Relaxed structures: amorphous Zn52Al25Ge15In8 oxide

A learned potential made each cell by melting and quenching, and DFT then relaxed it at 0 K.

A cell of the glass, with its volume free (Al11Ge7In3O58Zn23), relaxed in r2SCAN+rVV10:
102
Lattice="10.728 0 0 0 10.728 0 0 0 10.728" pbc="T T T"
Ge 1.063 7.512 0.017
O 10.382 8.538 0.023
O 5.262 2.81 0.234
O 2.045 9.59 0.208
O 1.001 1.625 0.569
O 8.427 2.702 0.609
Zn 3.669 4.099 0.571
Zn 0.152 10.456 0.6
O 9.846 4.946 1.122
O 6.736 0.524 1.19
Al 5.064 1.261 1.199
Al 5.719 5.973 1.56
O 1.328 6.87 1.606
O 6.858 4.63 1.795
O 2.235 3.772 1.872
Ge 1.165 2.389 2.138
O 4.247 5.231 2.127
Zn 5.004 8.931 2.125
O 4.11 0.017 2.174
Al 8.996 3.768 2.242
Zn 2.28 9.77 2.223
O 6.234 7.461 2.322
O 0.509 10.426 2.48
Zn 10.459 6.463 2.699
O 5.119 2.225 2.763
Zn 2.859 6.477 2.75
Zn 7.451 0.614 2.946
O 10.425 2.891 2.906
O 9.457 8.175 3.025
O 3.29 8.342 3.011
Al 6.384 3.488 3.065
Zn 7.881 7.166 3.239
O 2.342 1.698 3.373
O 7.886 2.664 3.372
O 8.797 5.36 3.411
In 3.51 3.717 3.621
Al 10.088 9.69 3.609
Al 4.248 0.842 3.862
O 8.862 0.15 4.049
O 5.873 10.531 4.039
O 5.64 4.28 4.406
O 2.987 5.493 4.467
O 0.421 6.309 4.591
Zn 1.461 0.597 4.77
Zn 3.044 8.608 4.927
O 0.526 9.58 4.934
O 3.325 10.555 5.136
O 4.201 2.192 5.161
Zn 9.555 5.404 5.192
In 8.89 1.927 5.269
Ge 6.095 9.37 5.346
O 4.921 8.087 5.366
O 7.61 8.439 5.372
Al 1.771 5.888 5.617
O 0.265 1.712 5.731
Ge 5.379 3.293 5.914
Zn 0.144 8.118 6.044
O 9.346 3.837 6.249
Zn 5.053 6.421 6.32
O 2.148 7.504 6.277
O 6.946 2.684 6.363
O 9.551 6.904 6.721
O 4.562 4.571 6.758
O 6.005 10.38 6.801
Zn 4.071 0.347 6.896
O 6.999 6.136 6.92
Ge 7.975 7.591 6.936
Zn 0.367 3.228 7.046
O 1.463 4.814 6.952
O 8.823 0.687 7.061
Zn 0.052 0.339 7.183
In 7.919 4.282 7.696
O 0.347 9.258 7.819
Al 7.436 10.712 7.806
O 4.379 1.963 7.886
Zn 2.14 8.446 7.943
O 4.521 6.861 8.147
O 7.932 8.936 8.148
O 1.017 1.731 8.315
O 3.348 9.874 8.326
Zn 2.682 2.492 8.604
Zn 4.837 4.932 8.67
Zn 1.888 5.467 8.681
O 6.311 3.633 8.867
O 9.977 3.702 9.005
Zn 9.641 9.19 9.118
O 6.891 0.953 9.222
Al 5.451 2.06 9.28
O 3.106 4.185 9.462
O 8.129 5.488 9.569
O 0.331 6.166 9.686
O 2.513 7.292 9.663
Zn 10.518 2.047 9.84
Al 4.385 7.295 9.785
O 9.381 0.309 10.149
Ge 9.733 5.066 10.123
Ge 3.525 10.004 10.064
O 4.269 0.816 10.332
O 5.241 6.024 10.601
Al 7.913 1.118 10.721
Zn 7.043 4.04 10.651
O 4.665 8.781 10.686

A cell of the glass, with its volume free (Al10Ge6In4O55Zn22), relaxed in r2SCAN+rVV10:
97
Lattice="10.5104 0 0 0 10.5104 0 0 0 10.5104" pbc="T T T"
O 2.124 3.489 0.027
In 8.173 1.071 0.251
Al 9.945 7.589 0.273
O 3.245 9.592 0.342
O 9.839 5.764 0.388
Zn 2.705 7.608 0.587
O 6.554 10.336 0.709
Ge 0.375 10.422 1.017
O 6.248 4.626 1.112
O 5.93 7.62 1.114
O 0.675 8.68 1.099
O 4.762 2.07 1.186
O 8.522 2.839 1.207
O 8.754 7.603 1.723
Zn 3.582 0.534 1.767
O 9.265 10.479 1.778
O 1.579 0.819 1.927
Zn 1.853 3.181 1.871
Ge 5.22 3.541 2.025
Zn 6.985 6.472 2.261
Zn 5.799 9.393 2.262
Zn 9.739 5.742 2.385
O 2.702 7.275 2.433
O 3.712 4.362 2.45
Al 8.815 9.052 2.751
O 0.315 3.884 2.873
Zn 8.942 3.101 3.038
O 8.125 5.008 3.328
Zn 3.954 6.275 3.3
Zn 1.242 8.012 3.33
O 4.439 10.267 3.295
O 7.256 9.091 3.511
O 2.561 2.34 3.66
O 5.397 3.111 3.792
O 5.744 6.159 3.839
Zn 1.548 0.704 3.912
O 10.106 8.947 3.853
O 0.223 6.331 3.992
O 8.222 1.78 4.237
Ge 3.65 3.529 4.306
Al 0.938 4.756 4.277
O 2.668 5.012 4.63
O 2.13 9.392 4.557
Al 7.077 5.431 4.709
Al 3.809 9.848 4.896
Zn 6.659 2.424 5.187
O 0.311 0.875 5.381
In 7.052 8.717 5.5
Al 9.102 1.057 5.55
O 7.892 6.754 5.605
Zn 0.31 9.211 5.555
O 4.983 8.777 5.678
O 0.264 4.235 5.814
Zn 9.892 6.368 5.799
O 6.936 4.216 5.962
O 3.376 0.557 6.11
O 3.867 3.312 6.103
O 8.613 9.98 6.21
O 0.824 7.504 6.509
Zn 1.949 3.908 6.796
Zn 1.505 0.656 6.887
O 5.847 1.737 6.89
O 8.635 2.068 6.909
Zn 9.376 3.799 7.122
Zn 5.34 4.328 7.137
Al 3.989 1.792 7.221
O 5.711 6.236 7.215
Zn 4.616 7.806 7.284
O 9.115 5.745 7.602
Ge 7.465 6.452 7.641
O 7.55 8.235 7.677
O 2.116 2.181 7.815
O 0.221 9.695 7.792
Al 7.274 1.647 7.926
O 2.866 8.825 8.046
Al 8.88 9.491 8.034
Ge 1.192 8.195 8.06
O 1.965 5.15 8.214
O 4.391 3.707 8.725
O 7.837 0.208 8.766
O 4.246 0.876 8.822
O 9.883 3.603 9.033
O 5.228 8.649 8.953
Zn 0.271 5.361 9.117
Ge 3.915 9.743 9.267
Zn 0.909 2.408 9.436
O 7.053 2.645 9.367
O 7.175 5.992 9.419
Al 3.033 4.602 9.491
O 0.869 7.316 9.516
O 9.032 8.601 9.665
Zn 5.172 2.331 9.852
O 10.469 0.838 10.108
In 6.985 8.644 10.09
O 3.594 6.103 10.218
In 8.235 4.287 10.277
Zn 5.446 6.096 10.392

A cell of the glass, with its volume free (Al11Ge7In3O57Zn22), relaxed in r2SCAN+rVV10:
100
Lattice="10.7433 0 0 0 10.7433 0 0 0 10.7433" pbc="T T T"
O 3.503 4.075 0.107
O 6.872 0.22 0.178
Zn 0.479 0.578 0.298
Ge 5.772 6.179 0.347
Zn 0.55 7.134 0.444
Zn 5.694 9.423 0.495
In 6.037 2.419 0.64
O 6.49 4.595 0.594
O 6.764 7.634 0.578
O 9.202 5.732 0.822
O 1.939 1.81 0.98
Zn 8.574 7.572 1.157
Zn 8.489 0.533 1.41
O 4.455 6.25 1.535
Ge 3.139 7.526 1.51
O 10.185 8.41 1.465
Zn 8.213 4.352 1.641
O 7.808 2.439 1.773
O 1.852 6.28 1.814
O 4.275 8.89 1.893
Zn 3.315 4.571 1.952
O 10.635 0.275 2.169
Zn 3.216 1.18 2.17
O 4.496 2.747 2.371
Al 0.222 9.339 2.701
O 1.938 8.799 2.752
O 7.725 10.365 2.962
Zn 0.107 1.746 3.367
O 3.997 0.184 3.526
O 8.182 4.242 3.715
O 2.607 4.445 3.729
Ge 3.568 9.148 3.671
Zn 7.942 2.219 3.767
In 1.631 6.295 3.919
O 10.319 6.33 3.938
O 3.6 7.186 3.907
Ge 4.959 2.968 4.096
O 0.128 3.563 4.074
O 5.582 4.593 4.142
Zn 6.107 10.559 4.166
O 10.151 9.236 4.256
O 6.189 1.752 4.378
Al 8.759 10.274 4.374
Al 9.721 4.794 4.485
O 5.212 8.869 4.576
O 9.351 1.184 4.651
O 1.48 1.54 4.813
Al 1.822 3.328 4.869
Ge 7.099 4.803 5.149
Ge 5.005 7.159 5.08
O 6.69 6.592 5.18
O 2.73 9.515 5.225
O 3.707 2.702 5.33
Zn 3.151 0.665 5.41
Zn 9.984 7.596 5.392
O 7.553 10.082 5.619
O 8.765 5.267 5.908
O 1.243 7.268 5.877
Zn 10.696 0.981 6.082
O 6.699 3.645 6.405
O 1.561 4.197 6.374
Al 1.825 8.827 6.511
O 4.256 6.623 6.554
Zn 2.392 6.032 6.885
O 8.969 8.137 6.906
O 0.611 10.01 7.014
Zn 7.682 6.69 7.113
O 3.515 0.75 7.342
Zn 4 2.643 7.326
Ge 7.508 9.577 7.304
O 0.18 2.085 7.631
O 6.456 8.193 7.598
O 2.719 8.425 7.96
O 6.535 0.209 8.09
Zn 1.637 0.77 8.149
Al 1.196 3.749 8.076
Al 6.758 3.788 8.154
Zn 4.689 7.834 8.211
Zn 10.236 8.922 8.316
O 4.992 3.799 8.473
O 7.522 5.35 8.538
O 8.749 10.16 8.487
O 2.319 5.203 8.577
Zn 4.775 0.307 8.785
O 2.368 2.609 8.842
O 7.557 2.495 9.132
Zn 9.637 2.47 9.093
O 10.555 4.141 9.119
Al 3.843 4.882 9.321
Al 7.775 0.646 9.398
In 9.315 5.687 9.467
O 10.385 7.417 9.484
O 4.848 6.325 9.586
Al 2.701 9.112 9.572
O 4.452 9.351 9.712
O 1.564 10.409 9.751
O 9.407 1.04 10.408
O 4.464 1.491 10.426
Al 2.98 2.449 10.46
O 2.371 7.868 10.718

A cell of the glass, with its volume free (Al11Ge6In3O55Zn22), relaxed in r2SCAN+rVV10:
97
Lattice="10.7111 0 0 0 10.7111 0 0 0 10.7111" pbc="T T T"
O 7.273 6.656 0.101
O 8.049 1.36 0.177
O 4.529 5.344 0.247
O 10.27 6.024 0.415
O 7.634 9.558 0.428
Zn 6.263 8.29 0.547
O 10.229 2.999 0.973
O 7.166 3.823 1.043
O 5.529 1.325 1.067
O 2.323 4.459 1.235
Al 6.937 0.238 1.255
Al 2.975 2.804 1.319
O 3.283 10.001 1.316
Ge 7.099 5.536 1.427
Al 4.046 5.166 1.942
Zn 9.009 2.146 2.11
Ge 10.001 6.37 2.119
O 5.917 9.629 2.153
O 4.361 3.389 2.279
Zn 0.675 3.745 2.306
O 5.71 6.063 2.358
O 10.121 8.103 2.353
Zn 6.169 2.644 2.533
O 1.936 2.119 2.555
O 8.375 5.846 2.624
O 7.6 1.016 2.72
Ge 4.265 9.873 2.762
O 0.342 5.457 3.168
O 3.337 5.706 3.436
Zn 0.62 1.127 3.701
O 10.108 2.748 3.745
Zn 6.151 7.623 3.654
O 4.359 8.476 3.847
O 4.038 0.535 3.887
Ge 9.569 8.808 3.865
Zn 3.273 2.639 3.981
O 7.794 8.686 4.047
O 9.987 10.503 3.957
O 7.003 3.212 4.202
Zn 7.398 10.558 4.225
Zn 10.535 4.545 4.801
Ge 4.215 5.478 4.904
Zn 8.62 2.372 5.033
Zn 7.234 4.917 5.098
O 5.847 6.241 5.1
O 1.927 1.506 5.212
O 4.244 3.735 5.231
O 10.278 7.969 5.219
Al 3.321 0.417 5.56
O 7.4 0.87 5.803
Zn 5.86 2.479 5.764
O 9.032 5.103 5.837
Zn 4.096 8.279 5.828
O 1.164 4.082 6.142
O 3.36 6.471 6.087
O 2.706 9.591 6.052
Zn 0.982 8.818 6.26
Al 0.956 2.363 6.443
O 4.639 1.101 6.515
O 9.935 2.116 6.502
Zn 9.612 6.841 6.653
O 5.691 8.709 6.818
Zn 9.137 0.384 6.906
O 6.698 3.908 6.867
In 2.053 5.52 7.361
O 0.71 7.1 7.433
O 0.106 10.165 7.354
Zn 6.571 7.214 7.514
In 5.993 10.608 7.542
Zn 8.419 4.417 7.633
O 1.84 1.676 7.877
O 8.277 6.512 8.036
Zn 5.284 4.175 8.106
O 3.365 4.105 8.205
O 7.897 10.458 8.221
O 5.206 6.15 8.407
Al 1.074 0.218 8.576
Al 2.408 2.922 8.982
Zn 1.037 8.081 9.121
O 8.776 3.47 9.272
O 4.77 0.014 9.431
O 5.922 2.72 9.367
O 0.916 3.748 9.396
O 2.121 9.741 9.362
O 2.395 6.538 9.45
O 10.626 1.044 9.64
Ge 4.173 6.503 9.752
Zn 8.946 7.023 9.848
O 10.07 8.54 9.821
In 9.057 10.321 9.903
Al 10.257 2.763 9.968
Al 4.902 1.575 10.191
Al 7.434 2.875 10.246
O 4.519 8.145 10.345
Al 3.6 9.684 10.311
O 3.227 2.196 10.39
Zn 1.267 5.309 10.585

A cell of the glass, with its volume free (Al10Ge6In4O55Zn22), relaxed in r2SCAN+rVV10:
97
Lattice="10.5388 0 0 0 10.5388 0 0 0 10.5388" pbc="T T T"
O 4.565 8.976 0.016
O 0.148 3.797 0.223
Ge 6.542 8.511 0.224
Zn 8.966 2.956 0.429
O 9.574 1.024 0.525
O 2.986 1.19 0.611
Zn 6.031 5.22 0.608
Al 1.333 7.617 0.683
Zn 3.166 3.202 0.797
O 5.045 3.544 0.828
O 0.018 6.459 0.934
O 8.107 7.847 0.889
Zn 4.731 0.416 1.103
O 6.576 10.139 1.164
O 0.678 9.095 1.357
Al 0.517 4.848 1.553
Al 4.034 8.328 1.569
Zn 1.688 0.174 1.763
O 2.18 4.449 1.814
O 2.699 7.237 1.77
O 5.584 7.723 2.109
Al 9.483 1.121 2.294
O 8.202 2.4 2.269
In 6.172 2.892 2.398
In 9.497 8.32 2.362
O 6.604 5.045 2.562
O 3.354 9.651 2.559
O 5.283 1.116 2.929
O 0.582 1.275 2.898
O 10.141 4.717 3.027
O 8.874 10.188 3.122
Zn 6.955 0.101 3.236
Zn 8.414 5.277 3.336
Zn 2.967 4.613 3.462
O 8.072 7.237 3.659
Ge 6.382 7.71 3.705
In 2.294 7.973 3.793
O 4.643 3.791 4.009
O 0.239 7.913 4.008
Al 5.867 4.981 4.204
Zn 4.192 10.531 4.189
O 6.043 9.285 4.402
O 2.366 6.053 4.614
Zn 1.088 1.67 4.717
O 1.82 3.386 4.744
Zn 0.598 4.821 4.692
O 5.482 6.578 4.726
O 7.287 4.158 4.828
O 7.801 1.173 4.859
Zn 9.185 10.312 5.223
O 3.316 9.032 5.3
Zn 3.567 3.105 5.536
O 3.514 1.208 5.591
Ge 7.84 2.707 5.623
Al 10.265 7.466 5.643
O 9.812 5.757 5.81
O 0.412 0.409 5.97
O 9.532 3.15 6.003
O 9.226 8.692 6.227
Zn 5.252 8.713 6.29
Zn 2.936 6.424 6.432
Zn 1.721 9.569 6.467
O 1.221 7.634 6.642
O 3.654 4.528 6.856
O 6.889 7.948 7.029
O 6.87 2.498 7.103
Al 3.994 0.697 7.186
Ge 9.467 4.585 7.189
O 5.556 10.513 7.205
O 4.245 7.325 7.528
O 8.499 0.151 7.642
Zn 10.051 1.358 7.606
O 7.765 5.01 7.625
Al 8.289 8.759 7.792
Al 6.89 0.828 7.942
In 6.095 6.388 8.011
O 2.849 10.153 8.032
O 0.41 5.011 8.103
O 4.036 2.031 8.326
Ge 3.966 3.772 8.403
Zn 0.537 7.078 8.404
O 1.036 2.063 8.518
O 9.15 3.139 8.493
O 9.225 7.478 8.688
Ge 7.337 3.526 8.772
O 5.592 4.398 8.783
Zn 3.511 8.459 8.93
Al 0.888 3.67 9.192
Zn 2.367 1.02 9.347
O 7.23 9.392 9.3
O 6.937 1.832 9.466
O 2.653 4.069 9.532
O 1.9 7.646 9.6
O 6.124 6.845 10.078
O 7.806 4.497 10.333
Zn 8.768 6.41 10.253
Zn 7.987 0.307 10.415

A cell of the glass, with its volume free (Al11Ge7In3O57Zn22), relaxed in r2SCAN+rVV10:
100
Lattice="10.6736 0 0 0 10.6736 0 0 0 10.6736" pbc="T T T"
Zn 3.746 0.181 0.068
Ge -0.001 3.893 0.23
O 7.03 8.554 0.255
O 3.507 2.358 0.43
Ge 5.252 2.498 0.395
O 0.837 5.447 0.411
O 9.907 7.823 0.812
O 8.434 1.329 1.175
O 6.808 5.92 1.195
O 0.27 10.449 1.155
O 0.282 2.665 1.397
Zn 8.146 7.514 1.51
Al 10.076 1.208 1.763
Al 0.212 8.813 1.882
O 3.916 10.368 1.865
O 5.768 2.428 2.111
Zn 1.4 6.193 2.141
O 1.831 8.143 2.08
O 4.589 7.73 2.635
Al 3.302 8.927 2.639
Zn 5.469 0.412 2.714
O 8.429 4.002 2.687
Zn 7.789 2.216 2.795
O 2.664 4.987 2.986
Zn 7.09 5.35 3.054
O 6.971 10.078 3.239
O 10.508 6.038 3.295
O 7.809 7.205 3.432
Zn 6.207 8.343 3.448
O 9.595 1.1 3.491
Al 9.843 4.461 3.582
Zn 4.04 6.159 3.592
O 10.277 8.956 3.56
Zn 4.855 3.22 3.794
O 0.443 3.335 3.983
Zn 8.705 10.114 3.955
O 5.574 5.003 4.208
Al 1.946 4.125 4.319
O 2.93 9.611 4.252
O 5.069 1.293 4.445
O 3.17 2.963 4.84
In 9.445 7.163 4.8
Zn 3.192 0.853 4.884
Zn 1.065 9.301 4.865
Zn 10.633 1.754 4.994
O 7.46 2.4 5.13
O 9.041 4.884 5.129
O 3.223 6.926 5.207
O 5.686 8.134 5.434
O 1.264 0.49 5.642
Al 6.158 1.391 5.817
O 1.456 4.985 5.802
Zn 3.876 8.791 5.802
O 8.67 9.23 5.837
Zn 5.864 6.08 5.893
O 0.536 7.699 5.965
Ge 8.427 3.544 6.082
Ge 1.95 6.656 6.398
O 7.689 6.905 6.418
Ge 7.016 8.751 6.474
O 6.434 10.514 6.531
O 9.856 2.649 6.616
Zn 3.786 3.226 6.72
O 3.545 0.034 6.866
O 5.418 2.246 7.156
O 4.763 5.152 7.171
Ge 1.928 0.596 7.425
O 7.629 4.375 7.387
O 2.88 8.098 7.372
O 2.082 2.404 7.457
In 0.577 4.019 7.523
Zn 9.595 9.587 7.548
Al 8.321 6.107 7.93
O 10 5.535 8.147
O 2.01 5.846 8.072
O 0.537 10.374 8.067
Zn 5.196 10.505 8.125
Zn 5.97 3.768 8.23
O 6.485 8.636 8.166
Al 3.671 5.416 8.535
O 9.098 7.803 8.59
O 3.702 3.757 8.972
Ge 3.119 8.179 9.109
O 8.541 10.296 9.129
O 7.187 6.057 9.299
O 2.376 0.784 9.367
Al 7.787 8.723 9.373
Al 2.544 2.572 9.54
O 0.885 3.246 9.513
O 4.242 9.43 9.512
O 4.057 6.726 9.672
In 0.028 6.858 9.705
O 1.542 8.352 9.863
Zn 0.789 10.285 9.986
O 5.683 0.99 10.197
O 6.22 3.685 10.21
Zn 7.588 0.61 10.391
O 9.046 4.27 10.498
Zn 5.77 7.131 10.546
Al 7.46 4.901 10.603
